Relaxed point defects in Sr2SeBr2 (P-3m1)

Each is one defect in a periodic cell, named by the atoms that it adds and removes. Nearby atoms may have rearranged, and its site needn't be the most stable one. Unless it was free, the lattice is the bulk crystal's, which may come from another functional.

La in place of one Sr atom (Br20LaSe10Sr19, charge -1, atomic moments summing to 0.7 μB), loosely relaxed in r2SCAN+rVV10:
50
Lattice="11.2319 -3.8909 0 6.7392 3.8909 -9.6295 4.4928 7.7817 9.6295" pbc="T T T"
Sr 8.98 2.609 -7.863
Sr 13.537 2.593 -7.883
Br 11.251 1.336 -6.305
Br 8.876 5.231 -6.326
Br 15.787 1.354 -6.207
Br 11.209 -1.309 -3.49
Br 8.998 2.604 -3.359
Br 11.224 6.455 -3.351
Br 4.457 2.607 -3.347
Br 13.469 2.579 -3.33
Br 17.993 2.609 -3.313
Br 15.732 6.485 -3.345
Sr 11.217 1.201 -1.769
Sr 2.16 1.334 -1.768
Sr 6.715 1.313 -1.795
Sr 15.732 1.303 -1.768
Sr 8.987 5.172 -1.751
Sr 13.479 5.177 -1.767
Sr 17.986 5.212 -1.76
Sr 11.234 9.07 -1.798
Se 4.48 0.016 -0.001
Se 13.526 0.029 0
Se 8.883 0.131 -0.032
Se 6.724 3.904 0.018
Se 11.237 3.872 0.006
Se 15.723 3.896 0.019
Se 8.987 7.784 0.012
Se 13.488 7.764 0
Se 17.951 7.784 0.003
Se 11.287 11.526 -0.036
La 11.134 -1.352 1.464
Sr 4.467 2.585 1.791
Sr 8.985 2.576 1.782
Sr 13.462 2.559 1.795
Sr 6.739 6.485 1.787
Sr 11.227 6.489 1.775
Sr 15.725 6.494 1.801
Sr 20.239 6.567 1.753
Br 11.212 1.182 3.311
Br 13.457 5.168 3.332
Br 18.009 5.203 3.326
Br 6.722 1.29 3.364
Br 4.493 5.184 3.376
Br 8.986 5.182 3.353
Br 11.217 9.084 3.351
Br 13.469 2.645 6.297
Br 6.752 6.498 6.268
Br 11.276 6.467 6.306
Sr 8.996 5.21 7.856
Sr 13.582 5.253 7.991

La in place of one Sr atom (Br20LaSe10Sr19, charge -3, atomic moments summing to 0.7 μB), relaxed in r2SCAN+rVV10:
50
Lattice="11.2319 -3.8909 0 6.7392 3.8909 -9.6295 4.4928 7.7817 9.6295" pbc="T T T"
Sr 13.534 2.603 -7.896
Sr 8.944 2.696 -7.908
Br 11.221 1.348 -6.336
Br 15.787 1.351 -6.255
Br 8.927 5.239 -6.227
Br 11.231 -1.299 -3.488
Br 4.458 2.567 -3.349
Br 9.022 2.574 -3.328
Br 13.44 2.588 -3.323
Br 17.98 2.61 -3.299
Br 11.232 6.478 -3.328
Br 15.716 6.495 -3.321
Sr 6.728 1.291 -1.759
Sr 15.724 1.28 -1.756
Sr 11.237 9.113 -1.753
Sr 2.149 1.361 -1.655
Sr 8.987 5.165 -1.741
Sr 13.477 5.174 -1.733
Sr 17.988 5.213 -1.734
Sr 11.238 1.162 -1.637
Se 8.857 0.035 -0.051
Se 4.484 0.003 -0.004
Se 13.616 0.062 -0.041
Se 6.749 3.89 0.011
Se 11.229 3.9 0.001
Se 15.731 3.9 0.018
Se 8.983 7.771 0.009
Se 13.482 7.778 0.01
Se 17.959 7.789 -0.004
Se 11.205 11.578 -0.047
La 11.247 -1.26 1.456
Sr 9.027 2.499 1.725
Sr 13.406 2.496 1.739
Sr 4.421 2.568 1.737
Sr 20.249 6.573 1.727
Sr 6.731 6.457 1.754
Sr 11.222 6.487 1.751
Sr 15.717 6.497 1.775
Br 6.725 1.316 3.348
Br 8.988 5.145 3.323
Br 13.464 5.147 3.306
Br 18.01 5.192 3.298
Br 11.236 9.092 3.337
Br 11.217 1.239 3.423
Br 4.486 5.18 3.353
Br 13.46 2.615 6.278
Br 6.752 6.515 6.274
Br 11.234 6.459 6.261
Sr 8.99 5.227 7.894
Sr 13.563 5.248 7.935

La in place of one Sr atom (Br20LaSe10Sr19, charge -2, atomic moments summing to 1.1 μB), loosely relaxed in r2SCAN+rVV10:
50
Lattice="11.2319 -3.8909 0 6.7392 3.8909 -9.6295 4.4928 7.7817 9.6295" pbc="T T T"
Sr 13.534 2.608 -7.876
Sr 8.955 2.677 -7.886
Br 11.218 1.347 -6.331
Br 15.779 1.354 -6.252
Br 8.907 5.241 -6.256
Br 11.232 -1.294 -3.493
Br 4.455 2.576 -3.358
Br 9.031 2.581 -3.332
Br 13.442 2.582 -3.327
Br 17.993 2.61 -3.304
Br 11.236 6.47 -3.334
Br 15.722 6.492 -3.323
Sr 6.718 1.303 -1.789
Sr 15.725 1.284 -1.776
Sr 8.988 5.163 -1.754
Sr 17.985 5.207 -1.75
Sr 11.236 9.098 -1.782
Sr 11.233 1.163 -1.652
Sr 2.144 1.363 -1.678
Sr 13.475 5.163 -1.75
Se 8.836 0.06 -0.052
Se 4.48 0.004 -0.006
Se 13.623 0.063 -0.038
Se 6.749 3.894 0.013
Se 11.231 3.898 0.009
Se 15.731 3.902 0.021
Se 8.984 7.773 0.012
Se 13.483 7.774 0.007
Se 17.959 7.788 0
Se 11.221 11.551 -0.048
La 11.225 -1.267 1.441
Sr 9.018 2.514 1.748
Sr 13.415 2.502 1.758
Sr 4.432 2.574 1.752
Sr 6.734 6.464 1.777
Sr 11.227 6.488 1.774
Sr 15.722 6.496 1.798
Sr 20.255 6.577 1.752
Br 8.986 5.145 3.332
Br 13.461 5.143 3.314
Br 18.011 5.194 3.305
Br 11.233 9.088 3.345
Br 11.211 1.221 3.406
Br 6.716 1.314 3.352
Br 4.483 5.177 3.36
Br 13.463 2.628 6.286
Br 6.757 6.521 6.275
Br 11.249 6.461 6.271
Sr 8.987 5.222 7.873
Sr 13.57 5.254 7.934

La in place of one Sr atom (Br20LaSe10Sr19, atomic moments summing to 0.4 μB), relaxed in r2SCAN+rVV10:
50
Lattice="11.2319 -3.8909 0 6.7392 3.8909 -9.6295 4.4928 7.7817 9.6295" pbc="T T T"
Sr 13.456 2.611 -7.854
Sr 8.97 2.59 -7.845
Br 11.224 1.325 -6.276
Br 15.805 1.361 -6.34
Br 8.88 5.242 -6.325
Br 11.234 -1.289 -3.481
Br 4.466 2.634 -3.358
Br 8.984 2.6 -3.351
Br 11.219 6.459 -3.358
Br 15.739 6.481 -3.355
Br 13.495 2.567 -3.346
Br 17.986 2.605 -3.328
Sr 11.227 1.237 -1.8
Sr 2.186 1.332 -1.803
Sr 6.705 1.318 -1.792
Sr 15.752 1.318 -1.759
Sr 8.984 5.178 -1.757
Sr 13.479 5.177 -1.784
Sr 17.978 5.202 -1.763
Sr 11.228 9.056 -1.794
Se 4.462 0.016 -0.002
Se 8.918 0.05 -0.001
Se 13.522 0.026 0.016
Se 6.735 3.888 0.022
Se 11.232 3.864 0.003
Se 15.723 3.903 0.018
Se 8.983 7.78 0.012
Se 13.483 7.774 0
Se 17.988 7.799 0.01
Se 11.233 11.601 -0.002
La 11.22 -1.296 1.511
Sr 4.498 2.591 1.802
Sr 8.981 2.591 1.802
Sr 13.48 2.6 1.797
Sr 6.731 6.477 1.8
Sr 11.231 6.48 1.78
Sr 15.726 6.495 1.8
Sr 20.217 6.476 1.791
Br 11.233 1.183 3.312
Br 6.731 1.292 3.382
Br 4.481 5.184 3.378
Br 8.986 5.187 3.363
Br 13.463 5.184 3.355
Br 17.979 5.183 3.356
Br 11.223 9.069 3.369
Br 13.474 2.606 6.282
Br 6.74 6.489 6.287
Br 11.247 6.492 6.294
Sr 8.993 5.192 7.85
Sr 13.548 5.231 7.848

La in place of one Sr atom (Br38LaSe19Sr37, charge +1), relaxed in r2SCAN+rVV10:
95
Lattice="2.2464 -11.6726 -9.6295 -8.9856 -7.7817 9.6295 -15.7247 3.8909 0" pbc="T T T"
Sr -11.209 -9.106 -7.836
Sr -6.733 -9.092 -7.85
Sr -2.278 -9.093 -7.839
Br -13.482 -10.355 -6.282
Br -8.978 -10.372 -6.265
Br -4.489 -10.391 -6.268
Br 0.1 -10.323 -6.313
Br -6.733 -6.503 -6.268
Br -11.337 -6.43 -6.315
Br -13.477 -12.964 -3.363
Br -9.014 -12.969 -3.363
Br -4.458 -12.97 -3.36
Br -17.952 -12.943 -3.36
Br -15.725 -9.069 -3.375
Br -11.239 -9.067 -3.377
Br -6.739 -9.089 -3.363
Br -2.224 -9.09 -3.38
Br -13.485 -5.191 -3.359
Br -9.003 -5.204 -3.384
Br -4.484 -5.195 -3.369
Br 0.017 -5.196 -3.38
Br -11.253 -1.307 -3.378
Sr -6.737 -14.226 -1.859
Sr -15.715 -14.269 -1.791
Sr -11.251 -14.253 -1.788
Sr -17.946 -10.363 -1.782
Sr -13.477 -10.37 -1.794
Sr -8.993 -10.364 -1.794
Sr -4.483 -10.363 -1.794
Sr -15.721 -6.486 -1.773
Sr -11.237 -6.484 -1.776
Sr -6.741 -6.486 -1.801
Sr -2.239 -6.491 -1.799
Sr -13.479 -2.602 -1.775
Sr -8.993 -2.605 -1.804
Sr -4.501 -2.606 -1.796
Sr 0 -2.624 -1.789
Se -6.739 -19.384 0.018
Se -17.983 -15.558 0.002
Se -13.465 -15.567 0.002
Se -8.924 -15.6 0.018
Se -20.279 -11.71 0.022
Se -15.73 -11.679 0.004
Se -11.227 -11.683 0.002
Se -6.738 -11.69 -0.001
Se -17.978 -7.793 0.006
Se -13.482 -7.793 0.002
Se -8.987 -7.783 -0.004
Se -4.487 -7.78 -0.008
Se -15.728 -3.888 0
Se -11.231 -3.89 -0.001
Se -6.742 -3.894 -0.01
Se -2.24 -3.883 -0.002
Se -13.483 0.011 0.002
Se -8.988 -0.004 -0.012
Se -4.477 0.008 -0.002
La -22.468 -12.971 1.646
Sr -17.937 -12.984 1.798
Sr -13.472 -12.972 1.797
Sr -8.992 -12.934 1.79
Sr -15.72 -9.079 1.8
Sr -11.232 -9.075 1.79
Sr -6.737 -9.064 1.776
Sr -20.21 -9.043 1.796
Sr -17.97 -5.179 1.793
Sr -13.478 -5.189 1.788
Sr -8.986 -5.188 1.789
Sr -4.496 -5.192 1.785
Sr -15.726 -1.302 1.794
Sr -11.229 -1.304 1.787
Sr -6.75 -1.308 1.773
Sr -2.272 -1.325 1.789
Br -11.205 -14.282 3.344
Br -22.467 -10.493 3.316
Br -17.992 -10.39 3.346
Br -13.474 -10.384 3.358
Br -8.972 -10.373 3.362
Br -20.228 -6.479 3.366
Br -15.727 -6.484 3.359
Br -11.233 -6.486 3.368
Br -6.737 -6.484 3.368
Br -17.972 -2.586 3.364
Br -13.478 -2.592 3.354
Br -8.984 -2.591 3.368
Br -4.501 -2.588 3.361
Br -15.727 -9.082 6.263
Br -11.216 -9.108 6.265
Br -22.481 -5.213 6.269
Br -17.976 -5.183 6.271
Br -13.492 -5.16 6.266
Br -8.983 -5.187 6.273
Sr -20.214 -6.497 7.833
Sr -15.732 -6.491 7.831
Sr -11.265 -6.506 7.766
Sr -22.427 -2.614 7.772

La in place of one Sr atom (Br20LaSe10Sr19, charge +1), relaxed in HSE06:
50
Lattice="11.2319 -3.8909 0 6.7392 3.8909 -9.6295 4.4928 7.7817 9.6295" pbc="T T T"
Sr 13.452 2.581 -7.852
Sr 8.998 2.568 -7.847
Br 11.231 1.301 -6.266
Br 15.815 1.355 -6.327
Br 8.878 5.233 -6.321
Br 4.506 2.64 -3.352
Br 8.961 2.618 -3.352
Br 13.525 2.587 -3.354
Br 11.222 6.465 -3.359
Br 15.744 6.479 -3.354
Br 11.234 -1.291 -3.345
Br 17.976 2.594 -3.33
Sr 2.275 1.283 -1.854
Sr 11.234 1.34 -1.855
Sr 6.722 1.321 -1.785
Sr 15.749 1.317 -1.757
Sr 8.984 5.198 -1.759
Sr 13.485 5.192 -1.791
Sr 17.965 5.185 -1.763
Sr 11.223 9.046 -1.793
Se 11.23 -3.82 0.013
Se 4.487 0.01 0.004
Se 9.047 -0.03 0.014
Se 13.416 -0.037 0.022
Se 6.734 3.882 0.022
Se 11.233 3.878 0.004
Se 15.715 3.888 0.015
Se 8.984 7.792 0.013
Se 13.472 7.79 -0.003
Se 17.978 7.792 0.005
La 11.229 -1.299 1.645
Sr 4.516 2.583 1.804
Sr 8.981 2.624 1.796
Sr 13.48 2.627 1.793
Sr 6.733 6.491 1.81
Sr 11.229 6.493 1.788
Sr 15.712 6.485 1.789
Sr 20.191 6.465 1.788
Br 11.226 1.18 3.309
Br 6.753 1.273 3.341
Br 4.465 5.177 3.338
Br 11.224 9.102 3.336
Br 8.988 5.193 3.359
Br 13.461 5.194 3.364
Br 17.956 5.201 3.365
Br 13.477 2.564 6.274
Br 6.722 6.463 6.281
Br 11.215 6.523 6.286
Sr 8.982 5.18 7.839
Sr 13.444 5.17 7.771

La in place of one Sr atom (Br20LaSe10Sr19, atomic moments summing to 0.4 μB), loosely relaxed in HSE06:
50
Lattice="11.2319 -3.8909 0 6.7392 3.8909 -9.6295 4.4928 7.7817 9.6295" pbc="T T T"
Sr 13.452 2.613 -7.854
Sr 8.974 2.586 -7.845
Br 15.815 1.367 -6.377
Br 8.866 5.243 -6.355
Br 11.226 1.316 -6.278
Br 11.234 -1.29 -3.483
Br 11.226 6.46 -3.35
Br 4.465 2.631 -3.345
Br 8.984 2.594 -3.339
Br 13.489 2.57 -3.337
Br 17.987 2.604 -3.32
Br 15.734 6.483 -3.341
Sr 11.227 1.237 -1.803
Sr 2.184 1.332 -1.804
Sr 6.708 1.311 -1.79
Sr 15.744 1.318 -1.761
Sr 8.988 5.176 -1.76
Sr 13.478 5.174 -1.782
Sr 17.981 5.205 -1.763
Sr 11.229 9.061 -1.791
Se 4.459 0.02 -0.002
Se 8.936 0.038 0.013
Se 13.511 0.021 0.022
Se 6.734 3.89 0.022
Se 11.234 3.863 0.005
Se 15.724 3.903 0.018
Se 8.984 7.776 0.009
Se 13.482 7.771 -0.003
Se 17.99 7.801 0.013
Se 11.228 11.62 0.011
La 11.227 -1.294 1.522
Sr 4.494 2.588 1.806
Sr 8.982 2.592 1.804
Sr 13.479 2.599 1.801
Sr 6.734 6.483 1.801
Sr 11.23 6.481 1.78
Sr 15.726 6.496 1.796
Sr 20.214 6.469 1.794
Br 11.229 1.171 3.283
Br 13.467 5.19 3.349
Br 6.732 1.294 3.378
Br 4.486 5.185 3.37
Br 8.986 5.188 3.357
Br 17.97 5.187 3.355
Br 11.227 9.069 3.364
Br 13.48 2.61 6.293
Br 6.739 6.492 6.297
Br 11.248 6.49 6.298
Sr 13.543 5.232 7.84
Sr 8.994 5.197 7.852

La in place of one Sr atom (Br20LaSe10Sr19, charge -1, atomic moments summing to 0.7 μB), loosely relaxed in HSE06:
50
Lattice="11.2319 -3.8909 0 6.7392 3.8909 -9.6295 4.4928 7.7817 9.6295" pbc="T T T"
Sr 8.989 2.602 -7.858
Sr 13.535 2.595 -7.884
Br 8.869 5.227 -6.356
Br 11.259 1.326 -6.306
Br 15.789 1.356 -6.237
Br 11.214 -1.308 -3.498
Br 8.995 2.606 -3.353
Br 4.451 2.609 -3.337
Br 13.465 2.583 -3.321
Br 17.99 2.608 -3.302
Br 11.23 6.45 -3.346
Br 15.724 6.485 -3.336
Sr 11.212 1.204 -1.78
Sr 2.155 1.328 -1.775
Sr 6.717 1.309 -1.797
Sr 15.722 1.304 -1.767
Sr 8.988 5.169 -1.753
Sr 13.48 5.173 -1.764
Sr 17.988 5.217 -1.764
Sr 11.237 9.074 -1.802
Se 4.478 0.019 -0.005
Se 13.506 0.018 0.006
Se 8.896 0.134 -0.018
Se 6.72 3.908 0.016
Se 11.236 3.873 0.009
Se 15.724 3.895 0.018
Se 8.988 7.781 0.004
Se 13.49 7.76 -0.006
Se 17.953 7.783 0.009
Se 11.295 11.532 -0.02
La 11.133 -1.35 1.492
Sr 4.465 2.582 1.793
Sr 8.982 2.581 1.79
Sr 13.46 2.557 1.799
Sr 6.74 6.49 1.786
Sr 11.229 6.494 1.774
Sr 15.724 6.493 1.799
Sr 20.241 6.563 1.755
Br 11.206 1.181 3.286
Br 8.986 5.192 3.348
Br 13.459 5.172 3.327
Br 18.004 5.205 3.319
Br 11.22 9.083 3.347
Br 6.72 1.289 3.362
Br 4.497 5.185 3.369
Br 13.475 2.648 6.312
Br 6.758 6.494 6.269
Br 11.279 6.464 6.316
Sr 9.001 5.211 7.855
Sr 13.59 5.257 7.991

La in place of one Sr atom (Br20LaSe10Sr19, charge -3, atomic moments summing to 0.7 μB), relaxed in HSE06:
50
Lattice="11.2319 -3.8909 0 6.7392 3.8909 -9.6295 4.4928 7.7817 9.6295" pbc="T T T"
Sr 13.537 2.602 -7.892
Sr 8.936 2.707 -7.903
Br 11.215 1.344 -6.347
Br 15.789 1.354 -6.271
Br 8.927 5.243 -6.236
Br 11.228 -1.299 -3.497
Br 4.455 2.566 -3.343
Br 9.022 2.57 -3.32
Br 13.437 2.591 -3.315
Br 17.99 2.616 -3.298
Br 11.239 6.484 -3.318
Br 15.71 6.496 -3.307
Sr 6.729 1.284 -1.764
Sr 15.721 1.283 -1.767
Sr 11.235 9.12 -1.754
Sr 2.139 1.367 -1.652
Sr 8.994 5.159 -1.749
Sr 13.476 5.169 -1.733
Sr 17.992 5.22 -1.738
Sr 11.236 1.156 -1.636
Se 4.481 0.002 0
Se 8.858 0.031 -0.044
Se 13.617 0.064 -0.035
Se 6.752 3.894 0.004
Se 11.231 3.905 0.005
Se 15.735 3.904 0.015
Se 8.983 7.766 0.009
Se 13.483 7.776 0.008
Se 17.954 7.786 0.002
Se 11.2 11.579 -0.043
La 11.253 -1.267 1.461
Sr 9.035 2.49 1.726
Sr 13.402 2.49 1.748
Sr 4.416 2.569 1.743
Sr 20.25 6.578 1.732
Sr 6.729 6.455 1.755
Sr 11.223 6.487 1.756
Sr 15.717 6.496 1.777
Br 6.727 1.316 3.341
Br 8.985 5.147 3.315
Br 13.467 5.151 3.299
Br 18.007 5.19 3.289
Br 11.235 9.088 3.333
Br 11.219 1.229 3.412
Br 4.491 5.184 3.352
Br 13.462 2.615 6.281
Br 6.753 6.515 6.286
Br 11.233 6.454 6.257
Sr 8.994 5.231 7.891
Sr 13.564 5.251 7.936

La in place of one Sr atom (Br20LaSe10Sr19, charge -2, atomic moments summing to 1 μB), relaxed in HSE06:
50
Lattice="11.2319 -3.8909 0 6.7392 3.8909 -9.6295 4.4928 7.7817 9.6295" pbc="T T T"
Sr 13.536 2.609 -7.87
Sr 8.952 2.683 -7.881
Br 11.215 1.34 -6.34
Br 15.779 1.355 -6.271
Br 8.907 5.243 -6.274
Br 11.231 -1.294 -3.502
Br 4.449 2.577 -3.352
Br 9.029 2.575 -3.322
Br 13.438 2.585 -3.319
Br 18 2.616 -3.3
Br 11.242 6.472 -3.325
Br 15.716 6.493 -3.31
Sr 6.716 1.297 -1.794
Sr 15.72 1.288 -1.784
Sr 8.993 5.156 -1.759
Sr 17.987 5.214 -1.752
Sr 11.236 9.101 -1.786
Sr 11.232 1.156 -1.655
Sr 2.136 1.368 -1.676
Sr 13.475 5.158 -1.749
Se 4.477 0.004 -0.003
Se 8.837 0.062 -0.044
Se 13.62 0.063 -0.031
Se 6.75 3.897 0.004
Se 11.232 3.899 0.013
Se 15.734 3.905 0.017
Se 8.985 7.77 0.009
Se 13.483 7.772 0.004
Se 17.958 7.788 0.006
Se 11.221 11.549 -0.043
La 11.225 -1.274 1.452
Sr 9.021 2.51 1.751
Sr 13.415 2.5 1.764
Sr 4.431 2.576 1.756
Sr 6.731 6.462 1.773
Sr 11.227 6.487 1.776
Sr 15.723 6.494 1.797
Sr 20.256 6.578 1.758
Br 6.716 1.315 3.349
Br 13.464 5.147 3.306
Br 8.982 5.15 3.323
Br 18.007 5.19 3.297
Br 11.233 9.083 3.34
Br 11.213 1.215 3.387
Br 4.486 5.181 3.359
Br 13.466 2.631 6.298
Br 6.759 6.521 6.286
Br 11.25 6.455 6.276
Sr 8.99 5.224 7.871
Sr 13.577 5.261 7.94

Cl in place of one Se atom (Br38ClSe18Sr38, charge +1), relaxed in r2SCAN+rVV10:
95
Lattice="2.2464 -11.6726 -9.6295 -8.9856 -7.7817 9.6295 -15.7247 3.8909 0" pbc="T T T"
Sr -11.141 -9.134 -7.801
Sr -6.72 -9.082 -7.838
Sr -2.25 -9.077 -7.828
Br -4.484 -10.391 -6.271
Br 0.054 -10.41 -6.327
Br -13.481 -10.316 -6.328
Br -11.283 -6.52 -6.324
Br -6.74 -6.496 -6.266
Br -8.947 -10.403 -6.249
Br -13.477 -12.951 -3.373
Br -8.991 -12.978 -3.356
Br -4.485 -12.98 -3.357
Br -17.928 -12.948 -3.377
Br -15.719 -9.074 -3.379
Br -11.237 -9.084 -3.378
Br -6.737 -9.081 -3.366
Br -2.234 -9.096 -3.376
Br -13.476 -5.199 -3.38
Br -9.001 -5.197 -3.379
Br -4.484 -5.191 -3.363
Br -0.006 -5.237 -3.38
Br -11.241 -1.295 -3.357
Sr -15.7 -14.257 -1.782
Sr -6.738 -14.254 -1.797
Sr -20.124 -14.211 -1.827
Sr -11.244 -14.243 -1.783
Sr -17.952 -10.357 -1.78
Sr -13.479 -10.365 -1.783
Sr -8.986 -10.37 -1.795
Sr -4.492 -10.376 -1.797
Sr -15.717 -6.487 -1.784
Sr -11.234 -6.495 -1.789
Sr -6.747 -6.487 -1.803
Sr -2.258 -6.515 -1.787
Sr -0.002 -2.702 -1.837
Sr -13.471 -2.621 -1.787
Sr -8.987 -2.603 -1.806
Sr -4.503 -2.599 -1.808
Se -17.995 -15.564 0.002
Se -13.473 -15.565 0.005
Se -8.972 -15.587 0.002
Se -20.228 -11.695 0.004
Se -15.724 -11.675 0.009
Se -11.235 -11.668 0.002
Se -6.739 -11.675 -0.003
Se -17.967 -7.778 0.002
Se -13.478 -7.781 0.004
Se -8.986 -7.782 -0.004
Se -4.497 -7.785 -0.003
Se -15.724 -3.888 0.002
Se -11.229 -3.895 -0.004
Se -6.74 -3.888 -0.011
Se -2.236 -3.867 -0.004
Se -13.492 0.024 -0.005
Se -8.991 0.002 -0.007
Se -4.468 0.001 -0.004
Sr -17.961 -12.964 1.806
Sr -13.477 -12.961 1.804
Sr -22.461 -12.859 1.836
Sr -8.993 -12.942 1.785
Sr -15.717 -9.076 1.801
Sr -11.231 -9.068 1.788
Sr -6.747 -9.076 1.784
Sr -20.206 -9.047 1.787
Sr -17.972 -5.186 1.796
Sr -13.477 -5.192 1.795
Sr -8.986 -5.197 1.782
Sr -4.513 -5.207 1.779
Sr -2.344 -1.354 1.829
Sr -15.726 -1.308 1.795
Sr -11.22 -1.319 1.781
Sr -6.765 -1.305 1.779
Br -11.222 -14.268 3.355
Br -17.98 -10.372 3.362
Br -13.463 -10.367 3.378
Br -8.988 -10.364 3.379
Br -22.459 -10.325 3.379
Br -20.229 -6.466 3.375
Br -15.727 -6.483 3.364
Br -11.227 -6.48 3.378
Br -6.745 -6.488 3.377
Br -17.979 -2.581 3.356
Br -13.473 -2.583 3.355
Br -8.988 -2.611 3.371
Br -4.539 -2.616 3.377
Br -13.519 -5.158 6.247
Br -15.724 -9.067 6.265
Br -11.182 -9.044 6.322
Br -22.518 -5.152 6.324
Br -17.98 -5.171 6.268
Br -8.983 -5.245 6.325
Sr -20.214 -6.486 7.825
Sr -15.745 -6.48 7.837
Sr -11.325 -6.427 7.795
Cl -24.706 -3.89 9.626

Cl in place of one Se atom (Br20ClSe9Sr20, charge +1), relaxed in HSE06:
50
Lattice="11.2319 -3.8909 0 6.7392 3.8909 -9.6295 4.4928 7.7817 9.6295" pbc="T T T"
Sr 9.074 2.529 -7.807
Sr 13.487 2.592 -7.839
Br 15.776 1.26 -6.355
Br 8.927 5.146 -6.351
Br 11.27 1.251 -6.262
Br 4.541 2.616 -3.381
Br 8.986 2.581 -3.358
Br 13.497 2.572 -3.361
Br 17.987 2.59 -3.361
Br 11.223 6.421 -3.388
Br 11.236 -1.352 -3.282
Br 15.722 6.491 -3.347
Sr 6.749 1.315 -1.766
Sr 11.237 1.305 -1.794
Sr 15.741 1.308 -1.781
Sr 2.342 1.354 -1.825
Sr 8.975 5.165 -1.78
Sr 13.482 5.164 -1.799
Sr 17.967 5.181 -1.806
Sr 11.226 8.956 -1.84
Se 4.471 -0.006 0.003
Se 8.999 -0.02 0.003
Se 13.469 -0.022 0.001
Se 6.734 3.884 0.007
Se 11.231 3.889 -0.002
Se 15.728 3.892 -0.011
Se 8.992 7.799 -0.004
Se 13.46 7.796 -0.009
Se 17.989 7.783 -0.007
Sr 11.234 -1.177 1.834
Sr 4.494 2.595 1.803
Sr 8.979 2.611 1.793
Sr 13.487 2.611 1.777
Sr 20.112 6.421 1.824
Sr 6.719 6.467 1.78
Sr 11.224 6.471 1.79
Sr 15.709 6.464 1.76
Br 6.74 1.285 3.342
Br 11.223 9.131 3.274
Br 11.238 1.356 3.385
Br 4.473 5.186 3.359
Br 8.965 5.203 3.356
Br 13.475 5.197 3.355
Br 17.915 5.16 3.378
Br 13.532 2.629 6.345
Br 6.685 6.516 6.346
Br 11.187 6.529 6.255
Sr 8.972 5.184 7.833
Sr 13.383 5.248 7.797
Cl 4.498 7.78 9.623

Cl in place of one Se atom (Br20ClSe9Sr20, atomic moments summing to 0.2 μB), relaxed in HSE06:
50
Lattice="11.2319 -3.8909 0 6.7392 3.8909 -9.6295 4.4928 7.7817 9.6295" pbc="T T T"
Sr 13.49 2.583 -7.861
Sr 9.084 2.503 -7.812
Br 8.929 5.138 -6.365
Br 11.291 1.234 -6.256
Br 15.782 1.254 -6.347
Br 4.528 2.599 -3.375
Br 8.981 2.574 -3.355
Br 13.496 2.568 -3.355
Br 17.984 2.579 -3.363
Br 11.222 6.43 -3.38
Br 15.717 6.491 -3.356
Br 11.242 -1.357 -3.28
Sr 2.343 1.343 -1.789
Sr 11.244 1.305 -1.777
Sr 15.746 1.3 -1.765
Sr 8.982 5.168 -1.763
Sr 13.491 5.167 -1.777
Sr 17.965 5.18 -1.794
Sr 11.242 8.961 -1.799
Sr 6.75 1.312 -1.741
Cl 11.22 -3.884 -0.006
Se 4.475 -0.01 0.014
Se 8.998 -0.014 0.003
Se 13.477 -0.024 0.006
Se 6.736 3.882 0.009
Se 11.232 3.884 -0.003
Se 15.73 3.879 -0.018
Se 8.988 7.792 -0.008
Se 13.471 7.781 -0.003
Se 17.992 7.774 -0.014
Sr 15.717 6.448 1.734
Sr 11.225 -1.191 1.804
Sr 4.502 2.587 1.788
Sr 8.974 2.603 1.775
Sr 13.484 2.603 1.756
Sr 20.117 6.418 1.796
Sr 6.717 6.465 1.755
Sr 11.223 6.464 1.771
Br 8.969 5.203 3.349
Br 11.226 9.125 3.279
Br 6.748 1.276 3.352
Br 11.244 1.344 3.377
Br 4.48 5.187 3.355
Br 13.484 5.193 3.351
Br 17.932 5.157 3.375
Br 6.684 6.51 6.347
Br 11.189 6.52 6.263
Br 13.539 2.626 6.361
Sr 13.397 5.253 7.824
Sr 8.979 5.182 7.86

Hf in place of one Sr atom (Br20HfSe10Sr19, charge +2), relaxed in r2SCAN+rVV10:
50
Lattice="11.2319 -3.8909 0 6.7392 3.8909 -9.6295 4.4928 7.7817 9.6295" pbc="T T T"
Sr 9 2.619 -7.824
Sr 13.497 2.567 -7.837
Br 16.141 1.556 -6.545
Br 8.545 5.415 -6.539
Br 11.241 1.364 -6.233
Br 11.233 -1.274 -3.418
Br 13.61 2.574 -3.366
Br 4.52 2.727 -3.379
Br 8.923 2.665 -3.371
Br 11.197 6.387 -3.379
Br 15.765 6.449 -3.355
Br 17.989 2.591 -3.287
Sr 2.293 1.283 -1.959
Sr 11.242 1.377 -1.957
Sr 6.695 1.366 -1.788
Sr 13.494 5.182 -1.757
Sr 11.208 8.972 -1.827
Sr 15.792 1.344 -1.694
Sr 8.971 5.196 -1.678
Sr 17.954 5.17 -1.698
Se 11.233 -3.587 0.031
Se 9.25 -0.14 0.036
Se 4.491 0.028 0.008
Se 11.233 3.842 0.038
Se 13.457 7.816 0.028
Se 17.997 7.811 0.021
Se 13.222 -0.151 0.063
Se 6.72 3.849 0.102
Se 15.696 3.869 0.098
Se 8.995 7.817 0.07
Hf 11.228 -1.301 1.329
Sr 11.23 6.507 1.843
Sr 20.205 6.521 1.825
Sr 4.486 2.543 1.882
Sr 9.015 2.589 1.864
Sr 13.436 2.6 1.863
Sr 6.736 6.487 1.913
Sr 15.7 6.499 1.857
Br 11.224 0.787 3.1
Br 6.764 1.238 3.372
Br 4.427 5.143 3.385
Br 9.013 5.155 3.422
Br 13.441 5.169 3.431
Br 17.992 5.244 3.42
Br 11.236 9.152 3.36
Br 13.45 2.499 6.252
Br 6.694 6.428 6.265
Br 11.181 6.58 6.281
Sr 13.425 5.155 7.654
Sr 8.976 5.166 7.847
